Relaxed structures: Immm Rb2PtS2(001) on P41212 SiO2(001)

2 cells of Rb2PtS2(001) on 2 of SiO2(001), with [100] along [110]; the film is strained by −3.5% and −3.8% in the plane and +2.6% along its normal. The learned potential PET-MAD placed the film on the substrate, for up to three pairs of terminations. DFT then relaxed up to 6 Å on each side of the interface, with the rest of the substrate held and the rest of the film rigid, and the same atoms of each slab alone.

The interface (44 O, 10 Pt, 20 Rb, 20 S and 22 Si atoms), relaxed in r2SCAN+rVV10:
116
Lattice="4.9536 4.9536 0 -4.9536 4.9536 0 0 0 57.6" pbc="T T F"
O -0.788 1.311 7.29
O -0.788 6.264 7.29
Si 0.475 0.944 8.035
Si 0.475 5.897 8.035
O -3.851 4.433 8.202
O 1.103 4.433 8.202
O 1.343 1.916 8.97
O 1.343 6.87 8.97
Si -3.424 3.457 9.421
Si 1.529 3.457 9.421
O -1.89 3.669 9.858
O 3.064 3.669 9.858
O 0.587 3.775 10.7
O 0.587 8.728 10.7
Si -0.954 3.99 11.133
Si -0.954 8.944 11.133
O -1.163 5.53 11.571
O 3.791 5.529 11.571
O -1.302 3.046 12.391
O -1.302 7.999 12.391
Si -1.513 1.513 12.841
Si -1.513 6.466 12.841
O -3.046 6.256 13.291
O 1.908 6.256 13.291
O -0.569 1.174 14.104
O -0.569 6.128 14.104
Si 0.964 0.964 14.554
Si 0.964 5.918 14.554
O -3.779 4.385 15.004
O 1.174 4.385 15.004
O 1.302 1.908 15.818
O 1.303 6.862 15.818
Si -3.441 3.441 16.268
Si 1.513 3.441 16.268
O -1.908 3.651 16.718
O 3.046 3.651 16.718
O 0.569 3.779 17.532
O 0.569 8.733 17.532
Si -0.964 3.989 17.982
Si 3.989 3.989 17.982
O -1.174 5.523 18.432
O 3.779 5.523 18.432
O -1.302 3.046 19.246
O -1.302 7.999 19.246
Si -1.513 1.513 19.696
Si -1.513 6.466 19.696
O 1.897 6.177 20.062
O -3.038 6.345 20.223
O -0.585 1.098 20.941
O -0.541 6.188 20.962
Si 0.942 0.967 21.443
Si 0.994 5.903 21.37
O -3.614 4.41 21.838
O 1.048 4.371 21.875
O 1.593 6.843 22.542
O 1.006 1.895 22.776
Si -3.38 3.409 23.086
Si 1.347 3.44 23.157
O 2.901 3.495 23.508
O -2.006 3.742 23.861
O 0.394 8.508 24.139
O -0.928 6.144 24.207
O 0.45 3.9 24.453
Si -0.993 7.754 24.564
Si -1.005 4.635 24.77
Rb -0.39 0.908 25.89
O -1.282 8.115 26.032
S -1.377 4.459 26.909
Rb 1.613 3.978 27.035
S 1.465 6.733 27.963
Pt -3.449 4.07 28.122
Pt -0.889 6.507 28.165
S -3.237 6.357 28.601
S -0.57 8.638 29.038
Rb -0.991 1.643 30.219
Rb 1.57 4.075 30.46
Rb -2.139 5.22 31.379
Rb 0.477 7.562 31.648
Pt 0.419 2.672 33.447
Pt 2.896 5.149 33.447
S 0.277 0.338 33.45
S -1.915 2.528 33.45
S 2.754 2.815 33.45
S 0.562 5.005 33.45
Rb -2.058 5.149 35.423
Rb 0.419 7.625 35.423
Rb -0.816 1.436 36.499
Rb 1.661 3.913 36.499
Pt -3.296 3.91 38.469
S -0.961 4.053 38.473
S -3.153 6.244 38.473
Pt -0.819 6.387 38.469
S 1.515 6.53 38.473
S -0.677 8.72 38.473
Rb -0.819 1.433 40.446
Rb 1.657 3.91 40.446
Rb -2.055 5.151 41.522
Rb 0.422 7.628 41.522
S 0.277 0.338 43.495
S -1.915 2.528 43.495
Pt 0.419 2.672 43.492
S 2.754 2.815 43.495
S 0.562 5.005 43.495
Pt 2.896 5.149 43.492
Rb -2.056 5.147 45.477
Rb 0.421 7.624 45.477
Rb -0.819 1.437 46.508
Rb 1.658 3.914 46.508
Pt -3.297 3.91 48.516
S -0.963 4.054 48.518
S -3.154 6.243 48.51
Pt -0.82 6.387 48.516
S 1.514 6.531 48.518
S -0.677 8.72 48.51
Rb -0.815 1.433 50.32
Rb 1.662 3.91 50.32

The strained slab of Immm Rb2PtS2(001) alone (10 Pt, 20 Rb and 20 S atoms), relaxed in r2SCAN+rVV10:
50
Lattice="4.9536 4.9536 0 -4.9536 4.9536 0 0 0 38.4" pbc="T T F"
Rb -0.832 1.435 7.375
Rb 1.645 3.911 7.375
Pt -3.309 3.911 9.118
S -0.976 4.055 9.148
S -3.165 6.244 9.147
Pt -0.832 6.388 9.118
S 1.501 6.532 9.148
S -0.688 8.721 9.147
Rb -0.831 1.434 11.175
Rb 1.645 3.911 11.175
Rb -2.071 5.149 12.178
Rb 0.406 7.626 12.178
S 0.263 0.339 14.182
S -1.929 2.529 14.182
Pt 0.405 2.673 14.178
S 2.739 2.816 14.182
S 0.547 5.006 14.182
Pt 2.882 5.149 14.178
Rb -2.072 5.149 16.154
Rb 0.405 7.626 16.154
Rb -0.831 1.437 17.23
Rb 1.646 3.914 17.23
Pt -3.31 3.911 19.2
S -0.976 4.054 19.204
S -3.168 6.244 19.204
Pt -0.834 6.388 19.2
S 1.501 6.531 19.204
S -0.691 8.721 19.204
Rb -0.834 1.434 21.177
Rb 1.643 3.911 21.177
Rb -2.069 5.152 22.253
Rb 0.408 7.629 22.253
S 0.263 0.339 24.227
S -1.929 2.529 24.227
Pt 0.405 2.673 24.223
S 2.739 2.816 24.227
S 0.547 5.006 24.227
Pt 2.882 5.149 24.223
Rb -2.07 5.148 26.208
Rb 0.407 7.625 26.208
Rb -0.833 1.438 27.239
Rb 1.643 3.915 27.239
Pt -3.311 3.911 29.247
S -0.977 4.055 29.25
S -3.168 6.244 29.242
Pt -0.834 6.388 29.247
S 1.5 6.532 29.25
S -0.691 8.721 29.242
Rb -0.83 1.434 31.051
Rb 1.647 3.911 31.051

The interface (44 O, 10 Pt, 20 Rb, 20 S and 22 Si atoms), relaxed in r2SCAN+rVV10:
116
Lattice="4.9536 4.9536 0 -4.9536 4.9536 0 0 0 60.48" pbc="T T F"
O -1.911 6.255 7.533
O 3.043 6.255 7.533
Si -3.047 5.896 8.459
Si 1.907 5.896 8.459
O -3.693 4.457 8.759
O 1.261 4.457 8.759
O 1.221 1.936 9.531
O 1.221 6.889 9.531
Si -3.45 3.454 10.006
Si 1.504 3.454 10.006
O -1.915 3.633 10.478
O 3.039 3.633 10.478
O 0.56 3.786 11.266
O 0.56 8.74 11.266
Si -0.968 3.989 11.734
Si 3.986 3.989 11.734
O -1.185 5.525 12.177
O 3.769 5.525 12.177
O -1.302 3.046 12.998
O -1.302 7.999 12.998
Si -1.513 1.513 13.448
Si -1.513 6.466 13.448
O -3.046 6.256 13.898
O 1.908 6.256 13.898
O -0.569 1.174 14.712
O -0.569 6.128 14.712
Si 0.964 0.964 15.162
Si 0.964 5.918 15.162
O -3.779 4.385 15.612
O 1.174 4.385 15.612
O 1.302 1.908 16.426
O 1.303 6.862 16.426
Si -3.441 3.441 16.876
Si 1.513 3.441 16.876
O -1.908 3.651 17.326
O 3.046 3.651 17.326
O 0.569 3.779 18.14
O 0.569 8.733 18.14
Si -0.964 3.989 18.589
Si 3.989 3.989 18.589
O -1.174 5.523 19.039
O 3.779 5.523 19.039
O -1.302 3.046 19.853
O -1.302 7.999 19.853
Si -1.513 1.513 20.303
Si -1.513 6.466 20.303
O 1.906 6.3 20.775
O -3.057 6.407 20.794
O -0.583 6.02 21.543
O -0.579 1.073 21.561
Si 0.964 1.001 22.012
Si 0.952 5.969 22.037
O -3.496 4.538 22.547
O 1.331 4.513 22.621
O 0.968 2.102 23.303
O 1.113 6.995 23.251
Si -3.288 3.462 23.753
Si 1.748 3.595 23.872
O -1.681 3.272 23.989
O 3.281 3.704 24.25
Si -0.406 2.446 24.51
O 0.852 8.902 25.032
O -0.741 1.051 25.144
O 0.663 3.537 25.105
Si 4.262 4.35 25.48
O 3.835 3.995 26.906
Rb 2.592 2.765 29.048
Rb 0.081 0.213 29.142
Pt -2.384 2.724 31.03
S -0.054 2.872 31.006
S -2.231 5.055 31.011
Pt 0.095 5.199 31.035
S 2.424 5.348 31.074
S 0.239 7.526 31.077
Rb 0.1 0.251 33.028
Rb 2.562 2.719 33.019
Rb -1.147 3.959 34.055
Rb 1.33 6.435 34.076
S -1.005 1.339 36.063
Pt 1.33 1.482 36.059
S 1.472 3.816 36.063
Pt 3.806 3.959 36.059
S -3.766 4.102 36.063
S -1.29 6.579 36.063
Rb -1.147 3.959 38.035
Rb 1.329 6.436 38.035
Rb 0.094 0.247 39.111
Rb 2.571 2.724 39.111
Pt -2.386 2.721 41.081
S -0.051 2.864 41.085
S -2.243 5.054 41.085
Pt 0.091 5.198 41.081
S 2.426 5.34 41.085
S 0.234 7.531 41.085
Rb 0.091 0.244 43.058
Rb 2.568 2.721 43.058
Rb -1.144 3.962 44.134
Rb 1.333 6.439 44.134
S -1.005 1.339 46.108
Pt 1.33 1.482 46.104
S 1.472 3.816 46.108
Pt 3.806 3.959 46.104
S -3.766 4.102 46.108
S -1.29 6.579 46.108
Rb -1.145 3.958 48.089
Rb 1.332 6.434 48.089
Rb 0.091 0.247 49.12
Rb 2.568 2.724 49.12
Pt -2.386 2.721 51.128
S -0.052 2.865 51.131
S -2.243 5.053 51.123
Pt 0.09 5.198 51.128
S 2.424 5.341 51.131
S 0.234 7.53 51.123
Rb 0.095 0.244 52.932
Rb 2.572 2.72 52.932
